Relaxed surfaces of GaPt2Sn2 (P63/mmc)

Miller indices refer to the conventional cell with roughly a = 4.2 Å, c = 13.3 Å. A slab's termination, or an adsorbate's site, needn't be the most stable one. Unless it was free, the lattice is the bulk crystal's, which may come from another functional.

A (0001) slab (2 Ga, 4 Pt and 4 Sn atoms), relaxed in RPBE:
10
Lattice="4.3373 0 0 -2.1687 3.7562 0 0 0 25.6171" pbc="T T F"
Sn 0 2.504 7.232
Pt 2.169 1.252 8.156
Ga 0 0 9.503
Pt 2.169 1.252 10.869
Sn 0 2.504 11.833
Sn 2.169 1.252 13.784
Pt 0 2.504 14.748
Ga 0 0 16.114
Pt 0 2.504 17.461
Sn 2.169 1.252 18.385

A (0001) slab with C added as an adsorbate (1 C, 6 Ga, 12 Pt and 12 Sn atoms), relaxed in RPBE with the first 21 atoms held:
31
Lattice="0 7.5125 0 -6.506 3.7562 0 0 0 25.6171" pbc="T T F"
Sn -4.337 2.504 5.982
Sn 0 2.504 5.982
Sn -2.169 6.26 5.982
Pt -2.169 1.252 6.906
Pt -4.337 5.008 6.906
Pt 0 5.008 6.906
Ga 0 0 8.253
Ga -2.169 3.756 8.253
Ga -4.337 7.512 8.253
Pt -2.169 1.252 9.619
Pt -4.337 5.008 9.619
Pt 0 5.008 9.619
Sn -4.337 2.504 10.583
Sn 0 2.504 10.583
Sn -2.169 6.26 10.583
Sn -2.169 1.252 12.534
Sn -4.337 5.008 12.534
Sn 0 5.008 12.534
Pt -4.337 2.504 13.498
Pt 0 2.504 13.498
Pt -2.169 6.26 13.498
Ga 0 0.011 14.685
Ga -2.15 3.759 14.927
Ga -4.356 7.515 14.927
Pt -4.094 2.456 16.237
Pt 0 2.739 16.202
Pt -2.412 6.212 16.237
Sn 0 5.323 16.984
Sn -4.402 4.828 17.467
Sn -2.104 8.584 17.467
C 0 1.652 17.832

A (0001) slab with C added as an adsorbate (1 C, 6 Ga, 12 Pt and 12 Sn atoms), relaxed in RPBE with the first 21 atoms held:
31
Lattice="0 7.5125 0 -6.506 3.7562 0 0 0 25.6171" pbc="T T F"
Sn -4.337 2.504 5.982
Sn 0 2.504 5.982
Sn -2.169 6.26 5.982
Pt -2.169 1.252 6.906
Pt -4.337 5.008 6.906
Pt 0 5.008 6.906
Ga 0 0 8.253
Ga -2.169 3.756 8.253
Ga -4.337 7.512 8.253
Pt -2.169 1.252 9.619
Pt -4.337 5.008 9.619
Pt 0 5.008 9.619
Sn -4.337 2.504 10.583
Sn 0 2.504 10.583
Sn -2.169 6.26 10.583
Sn -2.169 1.252 12.534
Sn -4.337 5.008 12.534
Sn 0 5.008 12.534
Pt -4.337 2.504 13.498
Pt 0 2.504 13.498
Pt -2.169 6.26 13.498
Ga -0.013 0.007 14.817
Ga -2.183 3.847 14.906
Ga -4.423 7.48 14.906
Pt -3.99 2.304 16.101
Pt -0.071 2.854 16.219
Pt -2.507 6.147 16.219
C -5.624 3.247 16.707
Sn -1.878 1.084 17.218
Sn -4.678 5.163 17.54
Sn -0.304 5.226 17.54

A (0001) slab with C added as an adsorbate (1 C, 6 Ga, 12 Pt and 12 Sn atoms), relaxed in RPBE with the first 21 atoms held:
31
Lattice="0 7.5125 0 -6.506 3.7562 0 0 0 25.6171" pbc="T T F"
Sn -4.337 2.504 5.982
Sn 0 2.504 5.982
Sn -2.169 6.26 5.982
Pt -2.169 1.252 6.906
Pt -4.337 5.008 6.906
Pt 0 5.008 6.906
Ga 0 0 8.253
Ga -2.169 3.756 8.253
Ga -4.337 7.512 8.253
Pt -2.169 1.252 9.619
Pt -4.337 5.008 9.619
Pt 0 5.008 9.619
Sn -4.337 2.504 10.583
Sn 0 2.504 10.583
Sn -2.169 6.26 10.583
Sn -2.169 1.252 12.534
Sn -4.337 5.008 12.534
Sn 0 5.008 12.534
Pt -4.337 2.504 13.498
Pt 0 2.504 13.498
Pt -2.169 6.26 13.498
Ga -2.242 3.799 15.003
Ga 0 7.428 15.003
Ga -4.264 7.555 15.003
Pt 0 2.504 16.069
Pt -4.337 2.504 16.302
Pt -2.169 6.26 16.302
Sn -2.132 1.273 17.495
Sn -4.374 5.029 17.495
Sn 0 4.966 17.495
C 0 2.504 18.045

A (0001) slab with CH3 added as an adsorbate (1 C, 6 Ga, 3 H, 12 Pt and 12 Sn atoms), relaxed in RPBE with the first 21 atoms held:
34
Lattice="0 7.5125 0 -6.506 3.7562 0 0 0 25.6171" pbc="T T F"
Sn -4.337 2.504 5.982
Sn 0 2.504 5.982
Sn -2.169 6.26 5.982
Pt -2.169 1.252 6.906
Pt -4.337 5.008 6.906
Pt 0 5.008 6.906
Ga 0 0 8.253
Ga -2.169 3.756 8.253
Ga -4.337 7.512 8.253
Pt -2.169 1.252 9.619
Pt -4.337 5.008 9.619
Pt 0 5.008 9.619
Sn -4.337 2.504 10.583
Sn 0 2.504 10.583
Sn -2.169 6.26 10.583
Sn -2.169 1.252 12.534
Sn -4.337 5.008 12.534
Sn 0 5.008 12.534
Pt -4.337 2.504 13.498
Pt 0 2.504 13.498
Pt -2.169 6.26 13.498
Ga -6.481 3.77 14.928
Ga -2.193 3.77 14.928
Ga -4.337 7.484 14.928
Pt -4.337 2.591 16.219
Pt -6.431 6.217 16.219
Pt -2.244 6.217 16.219
Sn -2.169 1.252 17.081
Sn 0 5.008 17.082
Sn -4.337 5.008 17.494
C -4.337 5.008 19.712
H -5.235 4.491 20.072
H -3.44 4.489 20.072
H -4.336 6.045 20.072

A (0001) slab (6 Ga, 12 Pt and 12 Sn atoms), relaxed in RPBE with the first 21 atoms held:
30
Lattice="0 7.5125 0 -6.506 3.7562 0 0 0 25.6171" pbc="T T F"
Sn -4.337 2.504 5.982
Sn 0 2.504 5.982
Sn -2.169 6.26 5.982
Pt -2.169 1.252 6.906
Pt -4.337 5.008 6.906
Pt 0 5.008 6.906
Ga 0 0 8.253
Ga -2.169 3.756 8.253
Ga -4.337 7.512 8.253
Pt -2.169 1.252 9.619
Pt -4.337 5.008 9.619
Pt 0 5.008 9.619
Sn -4.337 2.504 10.583
Sn 0 2.504 10.583
Sn -2.169 6.26 10.583
Sn -2.169 1.252 12.534
Sn -4.337 5.008 12.534
Sn 0 5.008 12.534
Pt -4.337 2.504 13.498
Pt 0 2.504 13.498
Pt -2.169 6.26 13.498
Ga -6.503 3.758 14.886
Ga -2.171 3.758 14.886
Ga -4.337 7.51 14.886
Pt -4.337 2.509 16.206
Pt -6.502 6.258 16.206
Pt -2.173 6.258 16.206
Sn -2.169 1.252 17.125
Sn -4.337 5.008 17.142
Sn 0 5.008 17.125
